Relaxed crystal structures

BaCdSi (P63/mmc), relaxed in r2SCAN:
{"group": "P6_3/mmc", "cell": {"a": 4.63, "c": 9.658}, "sites": [["Ba", "2a", 0, 0, 0], ["Cd", "2c", "1/3", "2/3", 0.25], ["Si", "2d", "1/3", "2/3", 0.75]]}

BaCaZn2Si2 (P-6m2), relaxed in r2SCAN:
{"group": "P-6m2", "cell": {"a": 4.227, "c": 9.273}, "sites": [["Ba", "1a", 0, 0, 0], ["Ca", "1b", 0, 0, 0.5], ["Zn", "2h", "1/3", "2/3", 0.2776], ["Si", "2i", "2/3", "1/3", 0.2678]]}

Ba3BeZn2Si3 (P-62m), relaxed in r2SCAN:
{"group": "P-62m", "cell": {"a": 7.383, "c": 4.932}, "sites": [["Ba", "3g", 0.6661, 0, 0.5], ["Be", "1a", 0, 0, 0], ["Zn", "2c", "1/3", "2/3", 0], ["Si", "3f", 0.3182, 0, 0]]}

BaSr2Zn3Si3 (P-6m2), relaxed in r2SCAN:
{"group": "P-6m2", "cell": {"a": 4.261, "c": 14.232}, "sites": [["Ba", "1a", 0, 0, 0], ["Sr", "2g", 0, 0, 0.3378], ["Zn", "2h", "1/3", "2/3", 0.1777], ["Si", "2i", "2/3", "1/3", 0.1745], ["Zn", "1d", "1/3", "2/3", 0.5], ["Si", "1f", "2/3", "1/3", 0.5]]}

BaCa2Zn3Si3 (P-6m2), relaxed in r2SCAN:
{"group": "P-6m2", "cell": {"a": 4.189, "c": 13.659}, "sites": [["Ba", "1a", 0, 0, 0], ["Ca", "2g", 0, 0, 0.343], ["Zn", "2h", "1/3", "2/3", 0.1903], ["Si", "2i", "2/3", "1/3", 0.1826], ["Zn", "1d", "1/3", "2/3", 0.5], ["Si", "1f", "2/3", "1/3", 0.5]]}
